Relaxed structures from a DFT study of Ru at the Σ13 (431)[-111] symmetric tilt grain boundary in bcc Mo

They can include metastable forms and reference structures, such as a clean host or a free molecule. Learned potentials proposed many of the starting structures, and made any amorphous part.

A periodic cell (Mo159Ru), relaxed in r2SCAN with the first 24 atoms held:
160
Lattice="10.9146 0 0 -4.5478 9.2756 0 0 0 25.2111" pbc="T T T"
Mo 1.447 1.663 0.618
Mo 4.175 1.663 0.618
Mo 6.904 1.663 0.618
Mo 9.633 1.663 0.618
Mo -2.049 4.208 0.898
Mo 0.68 4.208 0.898
Mo 3.409 4.208 0.898
Mo 6.138 4.208 0.898
Mo -2.865 6.838 1.715
Mo -0.137 6.838 1.715
Mo 2.592 6.838 1.715
Mo 5.321 6.838 1.715
Mo -0.591 2.2 23.496
Mo 2.138 2.2 23.496
Mo 4.866 2.2 23.496
Mo 7.595 2.2 23.496
Mo -4.323 8.845 24.313
Mo -1.594 8.845 24.313
Mo 1.135 8.845 24.313
Mo 3.864 8.845 24.313
Mo -0.827 6.301 24.593
Mo 1.902 6.301 24.593
Mo 4.63 6.301 24.593
Mo 7.359 6.301 24.593
Mo -3.894 9.244 2.333
Mo -1.165 9.244 2.332
Mo 1.563 9.244 2.333
Mo 4.292 9.244 2.332
Mo -0.267 2.519 2.944
Mo 2.462 2.519 2.945
Mo 5.19 2.519 2.945
Mo 7.919 2.519 2.944
Mo -1.124 4.977 3.458
Mo 1.605 4.977 3.458
Mo 4.332 4.977 3.459
Mo 7.061 4.976 3.458
Mo -2.055 7.479 4.163
Mo 0.672 7.479 4.163
Mo 3.401 7.481 4.163
Mo 6.13 7.479 4.162
Mo 1.58 0.708 4.776
Mo 4.305 0.709 4.779
Mo 7.033 0.709 4.779
Mo 9.765 0.71 4.778
Mo 0.657 3.212 5.381
Mo 3.383 3.211 5.383
Mo 6.111 3.211 5.381
Mo 8.84 3.212 5.379
Mo -0.224 5.697 5.974
Mo 2.504 5.698 5.975
Mo 5.232 5.698 5.974
Mo 7.962 5.697 5.974
Mo -3.886 8.208 6.641
Mo -1.16 8.21 6.642
Mo 1.566 8.211 6.641
Mo 4.297 8.207 6.64
Mo -0.222 1.418 7.224
Mo 2.503 1.422 7.242
Mo 5.228 1.424 7.243
Mo 7.962 1.421 7.233
Mo -1.142 3.92 7.838
Mo 1.587 3.925 7.849
Mo 4.31 3.925 7.844
Mo 7.04 3.924 7.838
Mo 3.401 6.432 8.448
Mo 6.13 6.427 8.45
Mo -2.051 6.423 8.454
Mo 0.673 6.424 8.451
Mo 5.2 8.93 9.147
Mo -2.989 8.934 9.157
Mo -0.262 8.933 9.163
Mo 2.468 8.932 9.151
Mo 0.689 2.107 9.679
Mo 3.412 2.118 9.692
Mo 6.156 2.115 9.671
Mo 8.889 2.111 9.664
Mo -0.204 4.648 10.296
Mo 2.505 4.666 10.297
Mo 5.225 4.665 10.29
Mo 7.973 4.657 10.28
Mo -1.239 7.058 10.889
Mo 1.491 7.061 10.892
Mo 4.221 7.081 10.892
Mo 6.944 7.07 10.89
Mo 2.485 0.417 11.729
Mo 5.202 0.42 11.711
Mo 7.942 0.42 11.7
Mo 10.682 0.429 11.709
Mo -1.029 2.959 11.986
Ru 1.73 2.959 11.98
Mo 4.468 2.966 11.998
Mo 7.179 2.96 11.994
Mo -3.263 7.61 13.218
Mo -0.543 7.598 13.218
Mo 2.184 7.61 13.219
Mo 4.919 7.615 13.221
Mo 2.975 5.087 13.43
Mo 0.237 5.038 13.482
Mo 5.685 5.071 13.501
Mo 8.411 5.06 13.501
Mo 1.043 2.436 14.295
Mo 3.752 2.43 14.313
Mo 6.485 2.434 14.32
Mo 9.236 2.433 14.321
Mo 2.059 0.034 14.931
Mo 4.791 0.024 14.93
Mo 7.522 0.029 14.933
Mo 10.255 0.03 14.936
Mo -1.559 6.747 15.54
Mo 1.173 6.739 15.532
Mo 3.894 6.754 15.546
Mo 6.621 6.753 15.546
Mo 2.019 4.285 16.042
Mo 4.742 4.295 16.045
Mo -0.705 4.29 16.053
Mo 7.479 4.293 16.056
Mo 0.22 1.785 16.771
Mo 2.947 1.79 16.758
Mo 5.675 1.791 16.759
Mo 8.406 1.789 16.762
Mo -3.408 8.56 17.378
Mo -0.68 8.56 17.372
Mo 2.047 8.562 17.376
Mo 4.775 8.562 17.378
Mo -2.488 6.058 17.977
Mo 0.243 6.056 17.974
Mo 2.968 6.057 17.975
Mo 5.698 6.059 17.977
Mo -1.61 3.573 18.57
Mo 1.121 3.571 18.567
Mo 3.848 3.572 18.567
Mo 6.575 3.571 18.566
Mo 2.055 1.058 19.242
Mo 4.782 1.059 19.24
Mo 7.51 1.059 19.239
Mo 10.24 1.06 19.236
Mo -1.613 7.847 19.83
Mo 1.115 7.848 19.83
Mo 3.844 7.848 19.83
Mo 6.572 7.847 19.831
Mo -0.691 5.344 20.432
Mo 2.037 5.344 20.432
Mo 4.765 5.344 20.433
Mo 7.494 5.344 20.433
Mo 0.223 2.842 21.05
Mo 2.952 2.842 21.048
Mo 5.68 2.842 21.049
Mo 8.41 2.842 21.048
Mo 1.153 0.338 21.752
Mo 3.882 0.337 21.754
Mo 6.611 0.338 21.754
Mo 9.339 0.338 21.755
Mo -2.538 7.155 22.265
Mo 0.191 7.154 22.266
Mo 2.919 7.155 22.266
Mo 5.648 7.155 22.266
Mo -1.619 4.606 22.88
Mo 1.111 4.606 22.879
Mo 3.84 4.606 22.879
Mo 6.568 4.606 22.88

A periodic cell (Mo159Ru), relaxed in r2SCAN with the first 24 atoms held:
160
Lattice="10.9146 0 0 -4.5478 9.2756 0 0 0 25.2111" pbc="T T T"
Mo 1.447 1.663 0.618
Mo 4.175 1.663 0.618
Mo 6.904 1.663 0.618
Mo 9.633 1.663 0.618
Mo -2.049 4.208 0.898
Mo 0.68 4.208 0.898
Mo 3.409 4.208 0.898
Mo 6.138 4.208 0.898
Mo -2.865 6.838 1.715
Mo -0.137 6.838 1.715
Mo 2.592 6.838 1.715
Mo 5.321 6.838 1.715
Mo -0.591 2.2 23.496
Mo 2.138 2.2 23.496
Mo 4.866 2.2 23.496
Mo 7.595 2.2 23.496
Mo -4.323 8.845 24.313
Mo -1.594 8.845 24.313
Mo 1.135 8.845 24.313
Mo 3.864 8.845 24.313
Mo -0.827 6.301 24.593
Mo 1.902 6.301 24.593
Mo 4.63 6.301 24.593
Mo 7.359 6.301 24.593
Mo -3.892 9.246 2.332
Mo -1.163 9.246 2.333
Mo 1.565 9.246 2.332
Mo 4.293 9.246 2.332
Mo -0.263 2.521 2.944
Mo 2.467 2.522 2.945
Mo 5.194 2.522 2.945
Mo 7.922 2.522 2.944
Mo -1.12 4.981 3.457
Mo 1.609 4.981 3.46
Mo 4.338 4.981 3.457
Mo 7.064 4.981 3.46
Mo -2.051 7.487 4.162
Mo 0.677 7.487 4.162
Mo 3.406 7.487 4.163
Mo 6.132 7.487 4.164
Mo 1.585 0.717 4.778
Mo 4.315 0.717 4.78
Mo 7.043 0.716 4.78
Mo 9.772 0.718 4.778
Mo 0.666 3.219 5.382
Mo 3.394 3.219 5.385
Mo 6.119 3.222 5.382
Mo 8.851 3.22 5.378
Mo -0.216 5.707 5.97
Mo 2.516 5.707 5.97
Mo 5.237 5.71 5.978
Mo 7.969 5.709 5.97
Mo -3.879 8.225 6.641
Mo -1.153 8.226 6.64
Mo 1.579 8.223 6.646
Mo 4.302 8.224 6.651
Mo -0.209 1.438 7.236
Mo 2.527 1.431 7.245
Mo 5.253 1.428 7.247
Mo 7.978 1.439 7.234
Mo -1.129 3.939 7.838
Mo 1.603 3.941 7.85
Mo 4.325 3.939 7.846
Mo 7.059 3.937 7.834
Mo -2.045 6.448 8.445
Mo 0.669 6.435 8.404
Mo 6.141 6.445 8.444
Mo 3.399 6.45 8.451
Mo -0.234 8.932 9.178
Mo -2.979 8.951 9.153
Mo 2.476 8.953 9.197
Mo 5.206 8.953 9.157
Mo 0.724 2.14 9.675
Mo 3.456 2.113 9.683
Mo 6.18 2.123 9.676
Mo 8.911 2.137 9.673
Mo -0.182 4.722 10.285
Mo 2.53 4.71 10.298
Mo 5.254 4.689 10.267
Mo 7.994 4.689 10.268
Ru 1.464 7.093 10.838
Mo -1.269 7.106 10.88
Mo 4.248 7.094 10.875
Mo 6.946 7.096 10.891
Mo -0.219 0.446 11.725
Mo 2.516 0.439 11.733
Mo 7.975 0.466 11.748
Mo 5.244 0.488 11.835
Mo -0.987 3 11.988
Mo 1.739 3 11.986
Mo 4.462 2.996 11.989
Mo 7.197 3.005 11.987
Mo 2.152 7.524 13.158
Mo -3.282 7.592 13.222
Mo -0.557 7.564 13.215
Mo 4.879 7.584 13.212
Mo 2.934 5.024 13.55
Mo 5.663 5.048 13.527
Mo 8.379 5.041 13.525
Mo 0.186 5.009 13.551
Mo 1.029 2.405 14.315
Mo 3.759 2.411 14.314
Mo 6.483 2.41 14.307
Mo 9.208 2.406 14.308
Mo 2.051 0.006 14.929
Mo 10.226 0.006 14.922
Mo 0.228 9.271 14.909
Mo 2.939 9.265 14.894
Mo -1.582 6.738 15.547
Mo 1.154 6.737 15.538
Mo 3.87 6.741 15.543
Mo 6.6 6.74 15.549
Mo -0.721 4.272 16.063
Mo 2.011 4.272 16.071
Mo 4.742 4.275 16.065
Mo 7.467 4.275 16.062
Mo 0.207 1.771 16.757
Mo 2.94 1.769 16.76
Mo 5.668 1.769 16.755
Mo 8.391 1.769 16.752
Mo -3.425 8.549 17.376
Mo -0.694 8.546 17.376
Mo 2.032 8.548 17.368
Mo 4.757 8.551 17.371
Mo -2.501 6.043 17.98
Mo 0.227 6.045 17.98
Mo 2.956 6.046 17.98
Mo 5.685 6.046 17.98
Mo -1.619 3.557 18.571
Mo 1.11 3.558 18.572
Mo 3.84 3.558 18.573
Mo 6.567 3.557 18.571
Mo 2.045 1.049 19.239
Mo 4.774 1.048 19.239
Mo 7.502 1.048 19.238
Mo 10.23 1.048 19.239
Mo -1.622 7.84 19.831
Mo 1.108 7.839 19.83
Mo 3.835 7.84 19.83
Mo 6.563 7.84 19.831
Mo -0.699 5.337 20.435
Mo 2.03 5.337 20.434
Mo 4.758 5.337 20.434
Mo 7.487 5.337 20.435
Mo 0.219 2.835 21.05
Mo 2.948 2.835 21.05
Mo 5.677 2.835 21.049
Mo 8.405 2.835 21.048
Mo 1.149 0.333 21.755
Mo 3.878 0.333 21.754
Mo 6.606 0.333 21.754
Mo 9.334 0.333 21.754
Mo -2.542 7.151 22.266
Mo 0.187 7.151 22.266
Mo 2.915 7.151 22.266
Mo 5.644 7.152 22.266
Mo -1.62 4.604 22.88
Mo 1.109 4.604 22.881
Mo 3.838 4.604 22.88
Mo 6.566 4.604 22.88

A periodic cell (Mo159Ru), relaxed in r2SCAN with the first 24 atoms held:
160
Lattice="10.9146 0 0 -4.5478 9.2756 0 0 0 25.2111" pbc="T T T"
Mo 1.447 1.663 0.618
Mo 4.175 1.663 0.618
Mo 6.904 1.663 0.618
Mo 9.633 1.663 0.618
Mo -2.049 4.208 0.898
Mo 0.68 4.208 0.898
Mo 3.409 4.208 0.898
Mo 6.138 4.208 0.898
Mo -2.865 6.838 1.715
Mo -0.137 6.838 1.715
Mo 2.592 6.838 1.715
Mo 5.321 6.838 1.715
Mo -0.591 2.2 23.496
Mo 2.138 2.2 23.496
Mo 4.866 2.2 23.496
Mo 7.595 2.2 23.496
Mo -4.323 8.845 24.313
Mo -1.594 8.845 24.313
Mo 1.135 8.845 24.313
Mo 3.864 8.845 24.313
Mo -0.827 6.301 24.593
Mo 1.902 6.301 24.593
Mo 4.63 6.301 24.593
Mo 7.359 6.301 24.593
Mo -3.891 9.244 2.331
Mo -1.163 9.244 2.332
Mo 1.566 9.244 2.332
Mo 4.294 9.246 2.332
Mo -0.262 2.519 2.945
Mo 2.467 2.518 2.943
Mo 5.195 2.519 2.944
Mo 7.921 2.52 2.945
Mo -1.12 4.978 3.455
Mo 1.61 4.979 3.459
Mo 4.338 4.978 3.457
Mo 7.067 4.978 3.457
Mo -2.049 7.48 4.163
Mo 0.678 7.481 4.162
Mo 3.407 7.481 4.161
Mo 6.137 7.482 4.161
Mo 1.588 0.709 4.78
Mo 4.314 0.71 4.778
Mo 7.042 0.71 4.779
Mo 9.771 0.709 4.776
Mo 0.662 3.211 5.371
Mo 3.392 3.213 5.383
Mo 6.116 3.214 5.385
Mo 8.851 3.213 5.378
Mo -0.214 5.698 5.976
Mo 2.515 5.701 5.973
Mo 5.243 5.7 5.971
Mo 7.971 5.7 5.971
Mo -3.876 8.213 6.64
Mo -1.144 8.208 6.647
Mo 1.578 8.211 6.642
Mo 4.31 8.216 6.638
Mo -0.208 1.426 7.236
Mo 2.521 1.425 7.237
Mo 5.248 1.422 7.24
Mo 7.976 1.423 7.236
Mo -1.128 3.927 7.836
Mo 1.595 3.925 7.835
Mo 4.313 3.931 7.848
Mo 7.057 3.924 7.831
Mo -2.045 6.432 8.45
Mo 6.137 6.431 8.446
Mo 3.427 6.455 8.428
Mo 0.699 6.42 8.453
Mo -2.98 8.937 9.158
Mo -0.245 8.923 9.165
Mo 2.48 8.922 9.169
Mo 5.214 8.937 9.162
Mo 0.725 2.129 9.666
Mo 3.453 2.095 9.674
Mo 6.171 2.115 9.67
Mo 8.902 2.115 9.669
Ru 2.555 4.673 10.225
Mo -0.229 4.671 10.273
Mo 5.286 4.663 10.258
Mo 7.982 4.668 10.279
Mo 1.473 7.033 10.905
Mo 4.198 7.025 10.885
Mo -1.239 7.08 10.892
Mo 6.944 7.072 10.891
Mo 5.228 0.449 11.736
Mo 7.948 0.42 11.713
Mo 10.686 0.435 11.721
Mo 2.491 0.462 11.742
Mo -0.991 2.981 11.989
Mo 1.727 3.025 11.973
Mo 4.436 3.003 11.971
Mo 7.181 2.976 11.987
Mo -3.291 7.602 13.223
Mo -0.566 7.603 13.225
Mo 2.159 7.595 13.213
Mo 4.894 7.598 13.211
Mo 0.19 5.051 13.534
Mo 2.929 5.055 13.513
Mo 5.662 5.063 13.503
Mo 8.383 5.055 13.509
Mo 1.03 2.424 14.298
Mo 3.75 2.425 14.303
Mo 6.472 2.427 14.309
Mo 9.207 2.425 14.317
Mo 2.045 0.022 14.933
Mo 4.774 0.021 14.929
Mo 7.501 0.02 14.927
Mo 10.229 0.022 14.929
Mo 1.146 6.748 15.549
Mo 3.874 6.745 15.54
Mo 6.604 6.749 15.546
Mo -1.582 6.752 15.553
Mo -0.721 4.285 16.061
Mo 2.009 4.288 16.063
Mo 4.734 4.287 16.057
Mo 7.463 4.29 16.059
Mo 0.206 1.785 16.762
Mo 2.934 1.785 16.758
Mo 5.665 1.785 16.761
Mo 8.391 1.785 16.76
Mo -3.426 8.56 17.379
Mo -0.695 8.559 17.379
Mo 2.034 8.559 17.376
Mo 4.761 8.559 17.378
Mo -2.502 6.055 17.981
Mo 0.228 6.056 17.982
Mo 2.956 6.055 17.981
Mo 5.683 6.056 17.979
Mo -1.621 3.569 18.572
Mo 1.11 3.568 18.571
Mo 3.839 3.568 18.571
Mo 6.566 3.569 18.571
Mo 2.045 1.057 19.241
Mo 4.772 1.058 19.24
Mo 7.501 1.057 19.241
Mo 10.23 1.057 19.239
Mo -1.622 7.847 19.834
Mo 1.107 7.846 19.833
Mo 3.835 7.846 19.833
Mo 6.564 7.846 19.832
Mo -0.7 5.343 20.435
Mo 2.029 5.343 20.435
Mo 4.758 5.343 20.434
Mo 7.486 5.343 20.435
Mo 2.946 2.84 21.05
Mo 5.675 2.84 21.05
Mo 8.404 2.84 21.049
Mo 0.218 2.84 21.05
Mo 1.147 0.336 21.756
Mo 3.877 0.337 21.756
Mo 6.605 0.337 21.755
Mo 9.334 0.336 21.756
Mo -2.543 7.154 22.267
Mo 0.186 7.154 22.267
Mo 2.915 7.154 22.267
Mo 5.644 7.154 22.267
Mo -1.621 4.606 22.881
Mo 1.108 4.605 22.88
Mo 3.837 4.606 22.88
Mo 6.565 4.606 22.881

A periodic cell (Mo159Ru), relaxed in r2SCAN with the first 24 atoms held:
160
Lattice="10.9146 0 0 -4.5478 9.2756 0 0 0 25.2111" pbc="T T T"
Mo 1.447 1.663 0.618
Mo 4.175 1.663 0.618
Mo 6.904 1.663 0.618
Mo 9.633 1.663 0.618
Mo -2.049 4.208 0.898
Mo 0.68 4.208 0.898
Mo 3.409 4.208 0.898
Mo 6.138 4.208 0.898
Mo -2.865 6.838 1.715
Mo -0.137 6.838 1.715
Mo 2.592 6.838 1.715
Mo 5.321 6.838 1.715
Mo -0.591 2.2 23.496
Mo 2.138 2.2 23.496
Mo 4.866 2.2 23.496
Mo 7.595 2.2 23.496
Mo -4.323 8.845 24.313
Mo -1.594 8.845 24.313
Mo 1.135 8.845 24.313
Mo 3.864 8.845 24.313
Mo -0.827 6.301 24.593
Mo 1.902 6.301 24.593
Mo 4.63 6.301 24.593
Mo 7.359 6.301 24.593
Mo -3.893 9.239 2.329
Mo -1.165 9.239 2.331
Mo 1.564 9.239 2.33
Mo 4.293 9.24 2.333
Mo -0.268 2.511 2.944
Mo 2.461 2.511 2.943
Mo 5.189 2.51 2.944
Mo 7.918 2.511 2.943
Mo -1.126 4.968 3.456
Mo 1.603 4.968 3.456
Mo 4.331 4.969 3.457
Mo 7.06 4.968 3.456
Mo -2.057 7.468 4.16
Mo 0.672 7.469 4.162
Mo 3.399 7.468 4.163
Mo 6.13 7.467 4.163
Mo 1.578 0.695 4.777
Mo 4.305 0.695 4.776
Mo 7.034 0.695 4.777
Mo 9.762 0.695 4.774
Mo 0.655 3.196 5.377
Mo 3.382 3.197 5.378
Mo 6.111 3.197 5.378
Mo 8.84 3.195 5.38
Mo -0.227 5.68 5.971
Mo 2.5 5.681 5.973
Mo 5.229 5.679 5.972
Mo 7.96 5.68 5.974
Mo -3.894 8.186 6.636
Mo -1.161 8.188 6.643
Mo 1.561 8.189 6.645
Mo 4.295 8.187 6.64
Mo -0.222 1.395 7.235
Mo 2.504 1.397 7.234
Mo 5.232 1.401 7.232
Mo 7.962 1.397 7.232
Mo -1.145 3.896 7.836
Mo 1.58 3.901 7.835
Mo 4.307 3.908 7.835
Mo 7.034 3.901 7.837
Mo -2.057 6.398 8.453
Mo 0.67 6.397 8.456
Mo 3.396 6.4 8.455
Mo 6.123 6.4 8.452
Mo -2.991 8.892 9.145
Mo 2.466 8.902 9.146
Mo -0.272 8.901 9.165
Mo 5.199 8.905 9.159
Mo 3.431 2.099 9.648
Mo 0.702 2.078 9.669
Mo 6.15 2.085 9.664
Mo 8.881 2.089 9.664
Mo -0.21 4.619 10.293
Mo 2.496 4.623 10.312
Mo 5.226 4.632 10.301
Mo 7.96 4.628 10.282
Mo -1.238 6.991 10.901
Mo 1.477 7.044 10.902
Mo 4.207 7.038 10.899
Mo 6.942 7.032 10.891
Ru 2.471 0.331 11.592
Mo 5.232 0.399 11.675
Mo 7.932 0.403 11.698
Mo 10.627 0.383 11.694
Mo -1.001 2.927 11.997
Mo 1.733 2.886 12.004
Mo 4.437 2.906 11.997
Mo 7.169 2.948 11.996
Mo -3.272 7.644 13.201
Mo 2.186 7.632 13.225
Mo 4.917 7.62 13.223
Mo -0.553 7.696 13.202
Mo -2.494 5.109 13.471
Mo 0.226 5.106 13.455
Mo 2.941 5.072 13.459
Mo 5.686 5.082 13.478
Mo 1.033 2.488 14.346
Mo 6.501 2.459 14.336
Mo 9.217 2.466 14.334
Mo 3.774 2.475 14.353
Mo 7.532 0.048 14.941
Mo 2.07 0.065 14.915
Mo 10.255 0.058 14.933
Mo 4.809 0.06 14.951
Mo -1.56 6.784 15.523
Mo 1.162 6.776 15.528
Mo 3.902 6.773 15.542
Mo 6.632 6.78 15.537
Mo -0.711 4.329 16.054
Mo 2.018 4.328 16.058
Mo 4.752 4.323 16.056
Mo 7.482 4.326 16.056
Mo 0.225 1.815 16.769
Mo 2.954 1.815 16.771
Mo 5.689 1.815 16.776
Mo 8.414 1.814 16.772
Mo -3.404 8.586 17.372
Mo -0.68 8.585 17.373
Mo 2.054 8.582 17.38
Mo 4.783 8.583 17.377
Mo -2.485 6.083 17.977
Mo 0.24 6.083 17.975
Mo 2.971 6.082 17.974
Mo 5.703 6.083 17.978
Mo -1.605 3.594 18.571
Mo 1.121 3.595 18.572
Mo 3.851 3.594 18.572
Mo 6.581 3.595 18.572
Mo 2.057 1.077 19.242
Mo 4.786 1.077 19.244
Mo 7.516 1.076 19.244
Mo 10.244 1.076 19.243
Mo -1.612 7.864 19.831
Mo 1.117 7.863 19.831
Mo 3.847 7.863 19.832
Mo 6.576 7.864 19.831
Mo -0.69 5.36 20.434
Mo 2.038 5.359 20.434
Mo 4.767 5.36 20.434
Mo 7.497 5.36 20.434
Mo 0.225 2.853 21.051
Mo 2.953 2.853 21.051
Mo 5.682 2.854 21.051
Mo 8.411 2.854 21.052
Mo 1.155 0.346 21.754
Mo 3.884 0.346 21.754
Mo 6.612 0.346 21.755
Mo 9.341 0.346 21.754
Mo -2.537 7.162 22.267
Mo 0.192 7.162 22.267
Mo 2.92 7.163 22.267
Mo 5.649 7.162 22.267
Mo -1.618 4.61 22.88
Mo 1.111 4.61 22.88
Mo 3.839 4.61 22.88
Mo 6.568 4.61 22.882

A periodic cell (Mo159Ru), relaxed in r2SCAN with the first 24 atoms held:
160
Lattice="10.9146 0 0 -4.5478 9.2756 0 0 0 25.2111" pbc="T T T"
Mo 1.447 1.663 0.618
Mo 4.175 1.663 0.618
Mo 6.904 1.663 0.618
Mo 9.633 1.663 0.618
Mo -2.049 4.208 0.898
Mo 0.68 4.208 0.898
Mo 3.409 4.208 0.898
Mo 6.138 4.208 0.898
Mo -2.865 6.838 1.715
Mo -0.137 6.838 1.715
Mo 2.592 6.838 1.715
Mo 5.321 6.838 1.715
Mo -0.591 2.2 23.496
Mo 2.138 2.2 23.496
Mo 4.866 2.2 23.496
Mo 7.595 2.2 23.496
Mo -4.323 8.845 24.313
Mo -1.594 8.845 24.313
Mo 1.135 8.845 24.313
Mo 3.864 8.845 24.313
Mo -0.827 6.301 24.593
Mo 1.902 6.301 24.593
Mo 4.63 6.301 24.593
Mo 7.359 6.301 24.593
Mo -3.893 9.243 2.332
Mo -1.164 9.244 2.33
Mo 1.565 9.243 2.332
Mo 4.293 9.244 2.331
Mo -0.264 2.519 2.943
Mo 2.465 2.518 2.943
Mo 5.194 2.518 2.943
Mo 7.922 2.517 2.944
Mo -1.122 4.976 3.457
Mo 1.608 4.977 3.459
Mo 4.336 4.977 3.456
Mo 7.064 4.978 3.457
Mo -2.053 7.48 4.162
Mo 0.674 7.479 4.156
Mo 3.405 7.48 4.163
Mo 6.126 7.482 4.169
Mo 1.583 0.71 4.775
Mo 4.314 0.706 4.777
Mo 7.04 0.708 4.78
Mo 9.767 0.711 4.778
Mo 0.661 3.213 5.378
Mo 3.394 3.207 5.383
Mo 6.117 3.212 5.378
Mo 8.848 3.217 5.375
Mo -0.219 5.702 5.973
Mo 2.51 5.7 5.972
Mo 5.236 5.699 5.971
Mo 7.966 5.699 5.97
Mo -3.885 8.212 6.639
Mo -1.152 8.212 6.642
Mo 1.574 8.207 6.634
Mo 4.286 8.217 6.661
Mo -0.219 1.422 7.232
Mo 2.514 1.421 7.231
Mo 5.259 1.407 7.246
Mo 7.975 1.432 7.221
Mo -1.134 3.929 7.834
Mo 1.59 3.925 7.831
Mo 4.324 3.916 7.835
Mo 7.046 3.923 7.839
Mo -2.054 6.429 8.446
Mo 3.41 6.412 8.442
Mo 6.129 6.431 8.445
Mo 0.694 6.451 8.448
Mo -2.983 8.934 9.15
Mo -0.271 8.93 9.151
Ru 2.481 8.931 9.197
Mo 5.212 8.933 9.15
Mo 0.709 2.116 9.664
Mo 3.444 2.114 9.662
Mo 6.165 2.112 9.665
Mo 8.878 2.091 9.659
Mo -0.213 4.664 10.268
Mo 2.518 4.673 10.279
Mo 5.238 4.681 10.284
Mo 7.97 4.665 10.273
Mo -1.241 7.069 10.888
Mo 1.467 7.068 10.896
Mo 4.2 7.104 10.863
Mo 6.946 7.074 10.889
Mo 2.496 0.422 11.707
Mo 5.236 0.406 11.663
Mo 10.672 0.425 11.704
Mo 7.994 0.458 11.772
Mo -1.001 2.976 11.985
Mo 1.727 2.966 11.986
Mo 4.455 2.965 11.983
Mo 7.18 2.964 11.981
Mo -3.277 7.609 13.219
Mo -0.545 7.608 13.216
Mo 2.178 7.6 13.211
Mo 4.905 7.593 13.212
Mo 0.218 5.061 13.505
Mo 2.942 5.063 13.496
Mo 5.676 5.057 13.501
Mo 8.406 5.066 13.503
Mo 1.032 2.435 14.318
Mo 3.763 2.433 14.321
Mo 6.494 2.433 14.317
Mo 9.22 2.435 14.317
Mo 2.059 0.028 14.93
Mo 4.791 0.027 14.929
Mo 7.517 0.026 14.931
Mo 10.243 0.024 14.923
Mo -1.568 6.754 15.545
Mo 1.161 6.753 15.545
Mo 3.889 6.753 15.543
Mo 6.619 6.755 15.545
Mo -0.711 4.295 16.062
Mo 2.018 4.295 16.058
Mo 4.747 4.296 16.057
Mo 7.476 4.295 16.057
Mo 0.218 1.791 16.761
Mo 2.948 1.791 16.762
Mo 5.678 1.792 16.764
Mo 8.406 1.788 16.761
Mo -3.414 8.565 17.376
Mo -0.684 8.565 17.376
Mo 2.044 8.563 17.378
Mo 4.774 8.564 17.376
Mo -2.491 6.062 17.98
Mo 0.238 6.061 17.98
Mo 2.967 6.061 17.979
Mo 5.695 6.06 17.978
Mo -1.61 3.574 18.571
Mo 1.119 3.573 18.571
Mo 3.847 3.574 18.571
Mo 6.576 3.573 18.57
Mo 2.053 1.061 19.241
Mo 4.781 1.061 19.241
Mo 7.51 1.06 19.241
Mo 10.238 1.061 19.241
Mo -1.615 7.85 19.832
Mo 1.114 7.85 19.832
Mo 3.843 7.849 19.832
Mo 6.571 7.85 19.832
Mo -0.693 5.346 20.434
Mo 2.036 5.346 20.434
Mo 4.764 5.346 20.434
Mo 7.493 5.346 20.435
Mo 5.681 2.842 21.05
Mo 8.409 2.843 21.05
Mo 0.223 2.843 21.05
Mo 2.951 2.843 21.05
Mo 1.153 0.339 21.755
Mo 3.882 0.339 21.755
Mo 6.61 0.339 21.754
Mo 9.339 0.339 21.755
Mo -2.539 7.156 22.267
Mo 0.19 7.156 22.267
Mo 2.918 7.156 22.267
Mo 5.647 7.156 22.267
Mo -1.618 4.606 22.881
Mo 1.111 4.606 22.88
Mo 3.84 4.606 22.88
Mo 6.568 4.606 22.88
